Relaxed point defects in BeZnSi2P4 (I-4)

Each is one defect in a periodic cell, named by the atoms that it adds and removes. Nearby atoms may have rearranged, and its site needn't be the most stable one. Unless it was free, the lattice is the bulk crystal's, which may come from another functional.

Cr in place of one Be atom (Be5CrP24Si12Zn6, charge +4), relaxed in r2SCAN:
48
Lattice="2.6211 -7.8634 -5.1778 2.6211 7.8634 -5.1778 7.8634 -2.6211 5.1778" pbc="T T T"
Zn 5.185 -2.596 -7.764
P 6.633 -3.895 -6.455
P 3.855 -1.303 -6.395
P 9.136 -1.313 -6.408
P 6.617 1.279 -6.383
P 3.873 3.89 -6.431
Si 5.289 -5.182 -5.163
Be 7.839 -2.579 -5.179
Si 5.213 -0.002 -5.157
Cr 2.643 7.82 -5.167
P 6.559 -6.605 -3.961
P 9.15 -3.849 -3.954
P 11.751 -1.43 -3.974
P 4.056 6.578 -3.953
P 3.929 -3.866 -3.949
P 6.531 -1.362 -3.939
P 3.911 1.392 -3.923
P 9.184 1.357 -3.923
P 6.582 3.817 -3.913
Si 5.285 -7.817 -2.556
Zn 2.7 -5.257 -2.577
Zn 7.84 -5.216 -2.58
Si 5.244 -2.616 -2.609
Zn 2.633 -0.055 -2.623
Zn 7.84 -0.001 -2.592
Si 5.229 2.618 -2.588
Si 10.428 -2.665 -2.534
P 9.262 -6.547 -1.247
P 6.469 -3.928 -1.227
P 4.01 -1.318 -1.244
P 9.233 -1.305 -1.239
P 6.458 1.311 -1.25
P 1.214 1.365 -1.219
P 9.245 3.863 -1.208
Si 2.696 -2.699 -0.062
Si 7.849 -7.808 -0.05
Be 5.257 -5.254 0
Be 10.477 -5.228 -0.003
Si 7.855 -2.621 -0.031
Be 5.238 -0.004 -0.007
Be 10.475 -0.005 -0.001
Si 7.776 2.585 0.036
P 9.156 -3.986 1.219
P 6.562 -1.253 1.199
P 9.163 1.26 1.22
Si 7.933 -5.28 2.546
Zn 5.257 -2.571 2.545
Si 7.817 0.029 2.516

Cr in place of one Be atom (Be5CrP24Si12Zn6, charge -2, atomic moments summing to 3.2 μB), relaxed in r2SCAN:
48
Lattice="2.6211 -7.8634 -5.1778 2.6211 7.8634 -5.1778 7.8634 -2.6211 5.1778" pbc="T T T"
Zn 5.222 -2.639 -7.755
Si 7.887 -0.023 -7.754
P 6.662 -3.924 -6.409
P 3.871 -1.288 -6.411
P 9.14 -1.296 -6.403
P 6.635 1.29 -6.442
P 3.841 3.95 -6.419
Si 5.274 -5.222 -5.187
Be 2.633 -2.611 -5.17
Be 7.898 -2.608 -5.175
Si 5.262 0.014 -5.186
Be 7.857 2.609 -5.19
Si 5.247 5.211 -5.167
P 6.544 -1.384 -3.95
P 3.951 1.375 -3.956
P 9.161 1.368 -3.977
P 6.546 3.825 -3.98
P 6.545 -6.625 -3.942
P 3.954 -3.867 -3.943
P 9.193 -3.859 -3.937
P 11.729 -1.299 -3.864
P 4.02 6.53 -3.858
Zn 2.633 -5.218 -2.567
Zn 7.88 -5.246 -2.588
Si 5.235 -2.618 -2.588
Si 10.487 -2.599 -2.572
Zn 2.643 -0.022 -2.612
Zn 7.854 0.004 -2.593
Si 5.256 2.617 -2.589
Si 10.442 2.598 -2.611
P 9.127 3.836 -1.353
P 1.356 1.426 -1.339
P 9.257 -6.564 -1.233
P 6.476 -3.926 -1.246
P 3.993 -1.344 -1.239
P 9.203 -1.338 -1.222
P 6.45 1.287 -1.235
Si 7.874 -7.851 0.022
Si 7.83 -2.632 0.021
Be 5.227 -0.017 0.007
Be 10.468 0 -0.004
Si 7.831 2.62 -0.032
P 9.143 -4.012 1.237
P 9.145 1.267 1.202
P 6.56 -1.239 1.253
Zn 5.202 -2.618 2.55
Si 7.879 0.03 2.579
Cr 7.876 -2.627 5.137

Cr in place of one Be atom (Be5CrP24Si12Zn6, charge -4, atomic moments summing to 3.2 μB), relaxed in r2SCAN:
48
Lattice="2.6211 -7.8634 -5.1778 2.6211 7.8634 -5.1778 7.8634 -2.6211 5.1778" pbc="T T T"
Zn 5.224 -2.644 -7.735
Si 7.905 -0.019 -7.742
P 6.671 -3.936 -6.419
P 3.845 -1.29 -6.419
P 9.149 -1.295 -6.394
P 6.625 1.274 -6.429
P 3.844 3.958 -6.404
Be 7.904 -2.612 -5.187
Si 5.245 -0.015 -5.166
Si 5.305 -5.194 -5.149
Si 10.497 0.017 -5.141
Si 5.24 5.226 -5.15
P 6.562 -6.64 -3.95
P 9.171 -3.87 -3.954
P 6.57 -1.403 -3.985
P 3.928 1.38 -3.977
P 9.162 1.369 -3.963
P 6.555 3.82 -3.989
P 3.926 -3.843 -3.935
P 11.743 -1.317 -3.873
P 4.011 6.535 -3.833
Zn 2.622 -5.212 -2.557
Zn 7.873 -5.248 -2.58
Si 5.25 -2.604 -2.594
Si 10.459 -2.605 -2.581
Zn 2.639 -0.013 -2.6
Zn 7.856 0 -2.59
Si 5.218 2.626 -2.606
Si 10.461 2.603 -2.611
P 6.425 1.288 -1.257
P 1.369 1.445 -1.322
P 9.122 3.814 -1.347
P 9.258 -6.567 -1.235
P 6.484 -3.918 -1.247
P 3.991 -1.347 -1.246
P 9.208 -1.34 -1.238
Be 5.252 -5.255 -0.022
Be 10.476 -5.225 0.015
Si 7.85 -2.616 0.031
Be 5.21 -0.009 0.003
Be 10.471 0.005 -0.011
Si 7.826 2.588 -0.024
P 9.16 -4.015 1.223
P 6.547 -1.22 1.247
P 9.166 1.256 1.179
Zn 5.211 -2.616 2.551
Si 7.89 0.044 2.579
Cr 7.888 -2.638 5.124

Cr in place of one Be atom (Be5CrP24Si12Zn6, charge -3, atomic moments summing to 3 μB), relaxed in r2SCAN:
48
Lattice="2.6211 -7.8634 -5.1778 2.6211 7.8634 -5.1778 7.8634 -2.6211 5.1778" pbc="T T T"
Zn 5.222 -2.637 -7.74
Si 7.894 -0.018 -7.743
P 6.663 -3.931 -6.412
P 3.859 -1.285 -6.412
P 9.147 -1.293 -6.399
P 6.629 1.282 -6.433
P 3.842 3.958 -6.411
Si 5.289 -5.217 -5.172
Be 2.625 -2.605 -5.171
Be 7.901 -2.609 -5.183
Si 5.259 -0.002 -5.175
Si 5.241 5.224 -5.159
P 6.563 -1.394 -3.971
P 3.937 1.378 -3.965
P 9.158 1.368 -3.966
P 6.545 3.822 -3.984
P 6.554 -6.633 -3.949
P 3.946 -3.855 -3.938
P 9.181 -3.865 -3.943
P 11.739 -1.306 -3.871
P 4.015 6.533 -3.839
Zn 2.629 -5.213 -2.561
Zn 7.874 -5.247 -2.584
Si 5.248 -2.608 -2.59
Si 10.474 -2.603 -2.577
Zn 2.635 -0.015 -2.606
Zn 7.856 0 -2.587
Si 5.234 2.618 -2.592
Si 10.45 2.602 -2.61
P 9.119 3.821 -1.351
P 1.354 1.435 -1.33
P 9.257 -6.564 -1.236
P 6.48 -3.923 -1.245
P 3.99 -1.346 -1.246
P 9.208 -1.343 -1.227
P 6.44 1.289 -1.245
Si 7.875 -7.844 0.029
Be 5.243 -5.256 -0.018
Si 7.843 -2.63 0.023
Be 5.221 -0.013 -0.002
Be 10.469 0.004 -0.01
Si 7.831 2.602 -0.023
P 9.153 -4.014 1.229
P 6.554 -1.234 1.245
P 9.16 1.262 1.19
Zn 5.206 -2.618 2.549
Si 7.883 0.038 2.574
Cr 7.881 -2.64 5.129

Cr in place of one Be atom (Be5CrP24Si12Zn6, charge +1, atomic moments summing to 2.5 μB), relaxed in r2SCAN:
48
Lattice="2.6211 -7.8634 -5.1778 2.6211 7.8634 -5.1778 7.8634 -2.6211 5.1778" pbc="T T T"
Zn 5.211 -2.629 -7.76
P 6.672 -3.886 -6.43
P 3.858 -1.298 -6.415
P 9.127 -1.297 -6.436
P 6.624 1.296 -6.414
P 3.863 3.903 -6.425
Si 5.324 -5.147 -5.153
Be 2.626 -2.606 -5.158
Be 7.886 -2.584 -5.177
Si 5.237 0.002 -5.184
P 9.17 -3.866 -3.953
P 9.176 1.351 -3.958
P 6.555 -6.598 -3.936
P 3.956 -3.847 -3.928
P 6.534 -1.369 -3.948
P 11.735 -1.33 -3.904
P 3.931 1.373 -3.942
P 6.55 3.831 -3.94
P 4.002 6.557 -3.898
Si 5.266 -7.838 -2.583
Zn 2.659 -5.245 -2.593
Zn 7.865 -5.224 -2.58
Si 5.254 -2.609 -2.58
Si 10.459 -2.641 -2.578
Zn 2.632 -0.03 -2.591
Zn 7.851 -0.006 -2.595
Si 5.234 2.61 -2.584
Si 10.49 2.559 -2.616
P 1.374 1.479 -1.271
P 9.118 3.76 -1.29
P 9.255 -6.536 -1.239
P 6.485 -3.915 -1.234
P 3.997 -1.334 -1.227
P 9.223 -1.327 -1.244
P 6.425 1.264 -1.242
Si 7.861 -7.839 -0.045
Be 5.255 -5.249 -0.011
Si 2.638 -2.668 -0.03
Si 7.858 -2.623 0.003
Be 5.217 -0.023 0.026
Be 10.471 -0.018 -0.003
Si 7.77 2.551 0.004
P 9.154 1.253 1.217
P 9.142 -4 1.257
P 6.575 -1.248 1.253
Zn 5.234 -2.613 2.562
Si 7.862 0.041 2.573
Cr 7.874 -2.631 5.049

Cr in place of one Be atom (Be11CrP48Si24Zn12, charge +2, atomic moments summing to 1.9 μB), relaxed in r2SCAN:
96
Lattice="-7.8634 -7.8634 -5.1778 7.8634 -7.8634 -5.1778 5.2423 -5.2423 10.3556" pbc="T T T"
Zn 0.054 -13.085 -7.743
P 1.376 -14.438 -6.401
P -1.375 -11.793 -6.427
P 3.855 -11.799 -6.422
Be 2.619 -18.336 -5.185
Be 2.616 -13.106 -5.163
Si 0.009 -10.493 -5.183
Cr -7.859 -7.865 -5.175
Be -2.601 -7.87 -5.182
Si 5.195 -10.524 -5.138
P -1.298 -14.353 -3.933
P 3.948 -14.344 -3.935
P 1.297 -11.864 -3.935
P 6.541 -11.874 -3.937
P -6.454 -9.17 -3.886
P -1.29 -9.114 -3.947
P 3.925 -9.112 -3.931
P -3.92 -6.62 -3.939
P 1.295 -6.625 -3.942
P 6.468 -6.566 -3.879
Zn 2.617 -15.708 -2.596
Si 0.001 -13.108 -2.59
Si 5.239 -13.11 -2.576
Zn -2.607 -10.477 -2.596
Zn 2.607 -10.497 -2.575
Zn 7.822 -10.506 -2.564
Si 0.002 -7.87 -2.593
Si -5.199 -7.83 -2.55
Zn 2.622 -5.259 -2.606
Zn -2.604 -5.233 -2.585
Si 5.201 -7.9 -2.544
P 4 -17.031 -1.244
P 1.244 -14.402 -1.241
P 6.499 -14.396 -1.235
P -1.24 -11.802 -1.247
P 3.991 -11.812 -1.233
P -3.979 -9.164 -1.232
P 1.241 -9.164 -1.238
P 6.485 -9.166 -1.221
P -1.239 -6.566 -1.247
P 3.98 -6.564 -1.228
P 1.246 -3.938 -1.248
Si 2.587 -18.3 -0.035
Be 5.253 -15.712 -0.005
Si -2.618 -13.099 -0.023
Si 2.615 -13.111 0.005
Si 7.869 -13.094 0.004
Be -0.002 -10.485 -0.002
Be 5.231 -10.495 0.009
Si 2.612 -7.877 0.008
Si 7.862 -7.869 0.02
Si -2.617 -7.845 0
Be -0.001 -5.255 -0.004
Be 5.256 -5.259 -0.006
Si 2.666 -2.677 -0.041
P 1.308 -16.956 1.243
P 6.577 -16.956 1.239
P 3.928 -14.48 1.234
P 9.175 -14.481 1.247
P -3.913 -11.722 1.221
P 1.318 -11.721 1.249
P 6.566 -11.73 1.239
P -1.31 -9.22 1.228
P 3.915 -9.245 1.244
P 9.169 -9.241 1.243
P 1.325 -6.484 1.238
P 3.945 -4.013 1.243
Si -2.649 -10.439 2.546
Si 2.638 -15.73 2.573
Si 7.867 -15.714 2.602
Zn 0.026 -13.151 2.566
Zn 5.247 -13.105 2.584
Zn 10.474 -13.056 2.568
Si 2.628 -10.488 2.597
Si 7.858 -10.479 2.58
Zn 5.239 -7.866 2.585
Zn 0.002 -7.847 2.59
Si 2.624 -5.244 2.58
P 1.395 -14.438 3.933
P 6.618 -14.424 3.939
P 3.872 -11.789 3.935
P 9.101 -11.779 3.936
P -1.316 -11.704 3.886
P 1.392 -9.163 3.929
P 6.616 -9.188 3.93
P 3.869 -6.535 3.931
P 1.387 -3.937 3.929
Be 7.856 -13.102 5.179
Si 5.25 -10.493 5.166
Si 0.055 -10.443 5.211
Be 7.859 -7.86 5.159
Be 2.636 -7.845 5.177
P 3.941 -9.118 6.397
P 6.538 -6.613 6.4
Si 5.276 -7.902 7.719
P 3.942 -6.647 9.06

Cr in place of one Be atom (Be11CrP48Si24Zn12, atomic moments summing to 3.1 μB), relaxed in r2SCAN:
96
Lattice="-7.8634 -7.8634 -5.1778 7.8634 -7.8634 -5.1778 5.2423 -5.2423 10.3556" pbc="T T T"
Zn 0.013 -13.1 -7.779
P 1.363 -14.467 -6.451
P -1.376 -11.789 -6.426
P 3.81 -11.846 -6.419
Be 2.58 -13.152 -5.183
Si -5.158 -10.562 -5.186
Si 5.17 -10.568 -5.172
Si -0.007 -10.489 -5.184
Be -2.606 -7.868 -5.181
Be 2.612 -7.871 -5.183
Cr 7.856 -7.867 -5.168
P -1.277 -14.375 -3.94
P 3.942 -14.357 -3.943
P 1.29 -11.87 -3.946
P 6.53 -11.882 -3.937
P -6.403 -9.237 -3.907
P -1.292 -9.111 -3.932
P 3.923 -9.126 -3.949
P -3.923 -6.62 -3.946
P 1.299 -6.627 -3.94
P 6.394 -6.5 -3.903
Zn 2.611 -15.721 -2.594
Si -0.001 -13.107 -2.59
Si 5.236 -13.117 -2.588
Zn -2.609 -10.493 -2.587
Zn 2.606 -10.492 -2.589
Zn 7.856 -10.506 -2.597
Si -5.2 -7.884 -2.592
Si 0.001 -7.864 -2.586
Si 5.199 -7.87 -2.594
Zn -2.619 -5.244 -2.589
Zn 2.615 -5.247 -2.593
P 6.48 -9.166 -1.269
P 3.981 -17.032 -1.234
P 1.236 -14.402 -1.238
P 6.484 -14.407 -1.237
P -1.24 -11.813 -1.229
P 3.99 -11.814 -1.248
P -3.969 -9.164 -1.225
P 1.237 -9.167 -1.235
P -1.237 -6.556 -1.244
P 3.979 -6.576 -1.235
P 1.254 -3.935 -1.226
Be 5.241 -15.724 -0.001
Si -2.623 -13.092 0.016
Si 2.618 -13.105 -0.002
Si 7.871 -13.116 -0.004
Be -5.232 -10.484 0.006
Be -0.001 -10.486 0.009
Be 5.24 -10.485 -0.018
Si -2.603 -7.855 -0.002
Si 2.61 -7.87 0.001
Si 7.863 -7.889 -0.02
Be 5.274 -5.287 -0.012
Be 0.007 -5.25 0.007
P 6.574 -16.962 1.234
P 1.266 -16.92 1.242
P 3.919 -14.484 1.234
P 1.328 -11.726 1.249
P 6.565 -11.73 1.223
P -1.311 -9.217 1.243
P 3.923 -9.241 1.232
P 9.161 -9.245 1.235
P 3.984 -4.058 1.243
P 9.167 -14.483 1.253
P -3.908 -11.716 1.265
P 1.328 -6.488 1.251
Si 2.621 -15.727 2.578
Si 7.86 -15.735 2.597
Zn 0.013 -13.118 2.599
Zn 5.248 -13.108 2.574
Zn 10.478 -13.085 2.599
Si 2.637 -10.48 2.591
Si 7.853 -10.485 2.577
Si -2.615 -10.442 2.592
Zn 0.013 -7.856 2.606
Zn 5.242 -7.865 2.587
Si 2.637 -5.25 2.59
P 1.396 -14.439 3.939
P 6.612 -14.432 3.932
P 3.875 -11.792 3.928
P 9.085 -11.774 3.935
P -1.261 -11.654 3.906
P 6.616 -9.188 3.936
P 1.44 -9.139 3.944
P 3.886 -6.53 3.947
P 1.388 -3.948 3.939
Si 5.246 -10.499 5.167
Si 0.072 -10.422 5.183
Si 10.402 -10.417 5.165
Be 2.662 -7.838 5.195
Be 7.824 -7.828 5.182
P 3.957 -9.129 6.412
P 6.516 -6.605 6.447
Si 5.237 -7.899 7.774
P 3.872 -6.701 9.083

Cr in place of one Be atom (Be11CrP48Si24Zn12, charge -1, atomic moments summing to 3.5 μB), relaxed in r2SCAN:
96
Lattice="-7.8634 -7.8634 -5.1778 7.8634 -7.8634 -5.1778 5.2423 -5.2423 10.3556" pbc="T T T"
Cr 0.001 -15.722 -10.342
Zn 0.016 -13.084 -7.756
P 1.374 -14.455 -6.435
P -1.376 -11.772 -6.407
P 3.821 -11.834 -6.425
Be 2.592 -13.134 -5.183
Si -0.008 -10.474 -5.173
Si 5.202 -10.531 -5.205
P 3.944 -9.115 -3.954
P -3.947 -6.622 -3.952
P -1.284 -14.364 -3.946
P 3.941 -14.353 -3.943
P 1.289 -11.863 -3.942
P 6.53 -11.866 -3.944
P -1.298 -9.097 -3.931
P 1.309 -6.624 -3.941
P -6.436 -9.224 -3.847
P 6.431 -6.504 -3.847
Zn 2.623 -15.73 -2.588
Si -0.003 -13.105 -2.592
Si 5.239 -13.11 -2.6
Zn -2.615 -10.483 -2.583
Zn 2.621 -10.477 -2.6
Zn 7.85 -10.512 -2.57
Si -5.209 -7.888 -2.583
Si 0.006 -7.857 -2.588
Si 5.211 -7.851 -2.587
Zn -2.627 -5.246 -2.606
Zn 2.619 -5.235 -2.582
P 4 -11.806 -1.254
P 6.475 -9.157 -1.252
P -1.235 -6.547 -1.251
P 3.989 -17.055 -1.234
P 1.241 -14.398 -1.243
P 6.475 -14.407 -1.243
P -1.238 -11.808 -1.233
P -3.964 -9.153 -1.215
P 1.248 -9.158 -1.24
P 3.972 -6.579 -1.222
P 1.249 -3.915 -1.229
Be 5.234 -15.731 -0.005
Si -2.618 -13.094 0.014
Si 2.632 -13.104 -0.013
Si 7.858 -13.126 0.001
Be -5.228 -10.487 0.003
Be 0.007 -10.479 -0.001
Be 5.245 -10.482 -0.01
Si 2.603 -7.86 0.02
Si 7.867 -7.881 -0.013
Si -2.597 -7.846 0
Be 5.257 -5.269 -0.004
Be 0.005 -5.233 0.001
Si 2.661 -2.66 0.022
P 6.569 -16.968 1.227
P 1.278 -16.927 1.242
P 3.916 -14.487 1.235
P 9.157 -14.492 1.235
P 1.341 -11.73 1.226
P 6.568 -11.729 1.234
P -1.309 -9.215 1.23
P 3.924 -9.238 1.236
P 9.166 -9.247 1.236
P 3.966 -4.036 1.246
P -3.908 -11.716 1.254
P 1.319 -6.474 1.256
Si 2.615 -15.724 2.589
Si 7.858 -15.739 2.586
Zn 0.022 -13.116 2.572
Zn 5.246 -13.114 2.574
Zn 10.471 -13.092 2.578
Si -2.599 -10.454 2.582
Si 2.629 -10.481 2.583
Si 7.865 -10.488 2.584
Zn 0.006 -7.858 2.6
Zn 5.246 -7.86 2.586
Si 2.635 -5.243 2.596
P 1.377 -14.436 3.944
P 6.616 -14.434 3.931
P 3.869 -11.796 3.92
P 9.105 -11.774 3.94
P -1.264 -11.678 3.855
P 6.617 -9.192 3.931
P 1.423 -9.149 3.934
P 3.886 -6.532 3.946
P 1.378 -3.963 3.954
Be 2.621 -13.105 5.171
Be 7.866 -13.112 5.169
Si 5.248 -10.509 5.159
Si 0.04 -10.446 5.158
Si 10.44 -10.449 5.2
Be 2.655 -7.853 5.18
Be 7.837 -7.836 5.177
P 3.962 -9.137 6.393
P 6.522 -6.619 6.432
Si 5.223 -7.892 7.764
P 3.889 -6.668 9.036

Cr in place of one Be atom (Be5CrP24Si12Zn6, charge +2, atomic moments summing to 2.1 μB), relaxed in HSE06:
48
Lattice="2.6211 -7.8634 -5.1778 2.6211 7.8634 -5.1778 7.8634 -2.6211 5.1778" pbc="T T T"
Cr 5.24 -0.002 -10.322
Zn 5.199 -2.646 -7.747
P 6.654 -3.923 -6.427
P 3.859 -1.291 -6.408
P 9.113 -1.305 -6.412
P 6.631 1.286 -6.397
P 3.858 3.909 -6.421
Be 2.63 -2.612 -5.18
Be 7.859 -2.595 -5.17
Si 5.235 0 -5.171
Si 5.286 -5.19 -5.15
P 6.545 -6.621 -3.95
P 6.531 -1.376 -3.95
P 9.171 -3.85 -3.95
P 3.947 -3.843 -3.949
P 11.656 -1.295 -3.881
P 3.938 1.389 -3.945
P 9.161 1.385 -3.943
P 6.563 3.823 -3.931
P 4.06 6.514 -3.89
Si 5.276 -7.837 -2.567
Zn 2.684 -5.241 -2.587
Zn 7.859 -5.233 -2.595
Si 5.259 -2.622 -2.597
Zn 2.651 -0.051 -2.623
Zn 7.857 -0.012 -2.593
Si 5.239 2.61 -2.589
Si 10.431 -2.649 -2.543
P 1.298 1.41 -1.295
P 9.199 3.819 -1.291
P 9.259 -6.542 -1.244
P 6.475 -3.922 -1.238
P 4.02 -1.333 -1.244
P 9.227 -1.318 -1.221
P 6.461 1.309 -1.242
Si 7.825 -7.797 -0.061
Si 2.684 -2.693 -0.062
Be 5.254 -5.241 -0.017
Si 7.849 -2.626 -0.012
Be 5.231 -0.001 -0.002
Be 10.476 -0.013 0.002
Si 7.802 2.592 0.029
P 9.156 -4.002 1.213
P 6.557 -1.241 1.213
P 9.157 1.238 1.218
Si 7.914 -5.29 2.536
Si 7.82 0.031 2.542
Zn 5.234 -2.591 2.555

Cr in place of one Be atom (Be5CrP24Si12Zn6, charge +1, atomic moments summing to 2.6 μB), relaxed in HSE06:
48
Lattice="2.6211 -7.8634 -5.1778 2.6211 7.8634 -5.1778 7.8634 -2.6211 5.1778" pbc="T T T"
Zn 5.213 -2.641 -7.764
P 6.688 -3.882 -6.425
P 3.852 -1.295 -6.414
P 9.128 -1.291 -6.427
P 6.632 1.287 -6.411
P 3.851 3.91 -6.423
Si 5.333 -5.139 -5.154
Be 2.626 -2.599 -5.157
Be 7.889 -2.578 -5.178
Si 5.233 0.004 -5.184
P 9.171 -3.857 -3.961
P 6.528 -1.376 -3.959
P 9.172 1.363 -3.969
P 6.547 -6.607 -3.944
P 3.964 -3.832 -3.94
P 11.712 -1.318 -3.89
P 3.934 1.384 -3.95
P 6.549 3.822 -3.947
P 4.025 6.546 -3.893
Si 5.272 -7.842 -2.581
Zn 2.67 -5.237 -2.593
Zn 7.871 -5.233 -2.581
Si 5.255 -2.606 -2.581
Si 10.452 -2.644 -2.574
Zn 2.638 -0.028 -2.592
Zn 7.858 -0.015 -2.597
Si 5.234 2.61 -2.585
Si 10.484 2.562 -2.621
P 1.376 1.493 -1.262
P 9.115 3.743 -1.281
P 9.269 -6.541 -1.23
P 6.476 -3.916 -1.233
P 4.004 -1.339 -1.221
P 9.229 -1.335 -1.231
P 6.413 1.258 -1.243
Si 7.858 -7.831 -0.043
Be 5.249 -5.248 -0.016
Si 2.642 -2.677 -0.035
Si 7.85 -2.624 0.002
Be 5.212 -0.023 0.025
Be 10.471 -0.017 -0.006
Si 7.755 2.542 0.003
P 9.135 -4.003 1.249
P 6.579 -1.236 1.246
P 9.146 1.244 1.202
Zn 5.24 -2.615 2.561
Si 7.866 0.041 2.573
Cr 7.871 -2.631 5.081

Cr in place of one Be atom (Be5CrP24Si12Zn6, atomic moments summing to 3.2 μB), loosely relaxed in HSE06:
48
Lattice="2.6211 -7.8634 -5.1778 2.6211 7.8634 -5.1778 7.8634 -2.6211 5.1778" pbc="T T T"
Zn 5.232 -2.629 -7.786
P 6.684 -3.895 -6.434
P 3.853 -1.281 -6.435
P 9.136 -1.289 -6.417
P 6.639 1.276 -6.447
P 3.859 3.914 -6.416
Cr 2.622 -7.86 -5.174
Si 5.323 -5.155 -5.173
Be 2.625 -2.593 -5.169
Be 7.891 -2.59 -5.188
Si 5.244 0.007 -5.202
Si 5.297 5.156 -5.2
P 9.171 -3.856 -3.958
P 6.534 -1.379 -3.969
P 3.945 1.379 -3.967
P 9.147 1.4 -3.963
P 6.569 3.798 -3.956
P 6.548 -6.61 -3.948
P 3.963 -3.835 -3.949
P 11.623 -1.254 -3.88
P 4.1 6.494 -3.912
Si 5.288 -7.875 -2.595
Zn 2.651 -5.24 -2.608
Zn 7.874 -5.238 -2.586
Si 5.262 -2.612 -2.593
Si 10.432 -2.612 -2.574
Zn 2.647 -0.018 -2.592
Zn 7.852 -0.005 -2.599
Si 5.24 2.605 -2.598
Si 10.471 2.572 -2.597
Zn 7.86 5.226 -2.603
P 1.386 1.475 -1.282
P 9.123 3.761 -1.277
P 9.259 -6.545 -1.221
P 6.483 -3.912 -1.234
P 4.012 -1.354 -1.231
P 9.207 -1.331 -1.214
P 6.413 1.265 -1.237
Si 7.815 -7.797 -0.016
Be 5.244 -5.252 -0.029
Si 7.842 -2.622 0.027
Be 5.213 -0.028 0.022
Be 10.469 -0.01 -0.003
Si 7.773 2.555 -0.004
P 9.138 1.243 1.212
P 9.138 -4.008 1.259
P 6.566 -1.235 1.262
Si 7.873 0.033 2.593

Cr in place of one Be atom (Be5CrP24Si12Zn6, charge -1, atomic moments summing to 3.6 μB), relaxed in HSE06:
48
Lattice="2.6211 -7.8634 -5.1778 2.6211 7.8634 -5.1778 7.8634 -2.6211 5.1778" pbc="T T T"
Zn 5.239 -2.646 -7.763
P 6.681 -3.916 -6.405
P 3.854 -1.288 -6.423
P 9.144 -1.29 -6.392
P 6.648 1.277 -6.436
P 3.848 3.954 -6.404
Si 5.289 -5.201 -5.199
Be 2.621 -2.608 -5.173
Be 7.898 -2.598 -5.174
Si 5.252 0.005 -5.201
Si 10.475 0.026 -5.157
Si 5.258 5.202 -5.164
P 6.533 -6.627 -3.951
P 3.96 -3.853 -3.953
P 9.192 -3.856 -3.951
P 6.534 -1.383 -3.957
P 3.955 1.378 -3.973
P 9.162 1.386 -3.976
P 6.546 3.809 -3.978
P 4.068 6.514 -3.851
P 11.67 -1.265 -3.824
Si 5.289 -7.893 -2.574
Zn 7.881 -5.255 -2.597
Zn 2.645 -5.218 -2.567
Si 5.248 -2.622 -2.592
Si 10.451 -2.602 -2.566
Zn 2.649 -0.025 -2.618
Zn 7.862 -0.001 -2.597
Si 5.241 2.613 -2.597
Si 10.451 2.585 -2.606
P 1.369 1.438 -1.336
P 9.121 3.812 -1.348
P 9.263 -6.569 -1.226
P 6.483 -3.92 -1.241
P 4.001 -1.351 -1.232
P 9.208 -1.335 -1.207
P 6.427 1.282 -1.241
Cr 10.478 -10.48 -0.002
Be 5.245 -5.256 -0.022
Si 7.836 -2.621 0.023
Be 5.215 -0.018 0.007
Be 10.47 0.003 -0.004
Si 7.813 2.599 -0.043
P 9.132 -4.017 1.241
P 6.562 -1.225 1.249
P 9.137 1.266 1.196
Zn 5.206 -2.625 2.544
Si 7.891 0.029 2.575

Cr in place of one Be atom (Be5CrP24Si12Zn6, charge +4, atomic moments summing to 2.1 μB), relaxed in HSE06:
48
Lattice="2.6211 -7.8634 -5.1778 2.6211 7.8634 -5.1778 7.8634 -2.6211 5.1778" pbc="T T T"
Cr 5.239 0.001 -10.345
Zn 5.203 -2.64 -7.75
P 6.663 -3.914 -6.426
P 3.836 -1.293 -6.387
P 9.093 -1.291 -6.41
P 6.647 1.289 -6.4
P 3.863 3.892 -6.409
Si 5.289 -5.188 -5.177
Be 7.872 -2.598 -5.2
Si 5.246 0.006 -5.197
P 6.548 -6.6 -3.956
P 3.943 -3.86 -3.956
P 9.141 -3.858 -3.949
P 6.555 -1.367 -3.944
P 11.668 -1.302 -3.88
P 3.936 1.369 -3.937
P 9.157 1.376 -3.93
P 6.58 3.832 -3.925
P 4.047 6.522 -3.894
Si 5.279 -7.832 -2.601
Zn 2.682 -5.234 -2.591
Zn 7.857 -5.238 -2.592
Si 10.425 -2.658 -2.579
Si 5.259 -2.621 -2.639
Zn 2.657 -0.05 -2.61
Zn 7.865 -0.007 -2.591
Si 5.25 2.612 -2.619
P 1.305 1.418 -1.312
P 9.188 3.816 -1.283
P 9.25 -6.538 -1.229
P 6.455 -3.917 -1.216
P 4.043 -1.346 -1.223
P 9.252 -1.34 -1.182
P 6.447 1.307 -1.222
Si 7.823 -7.801 -0.061
Si 2.682 -2.697 -0.056
Be 5.252 -5.246 -0.016
Be 10.473 -5.232 -0.01
Si 7.842 -2.63 -0.002
Be 5.245 -0.005 -0.007
Be 10.472 0.003 -0.001
Si 7.799 2.588 0.03
P 9.17 -4.008 1.241
P 6.543 -1.238 1.231
P 9.151 1.254 1.235
Si 7.906 -5.292 2.54
Si 7.817 0.038 2.541
Zn 5.242 -2.594 2.567
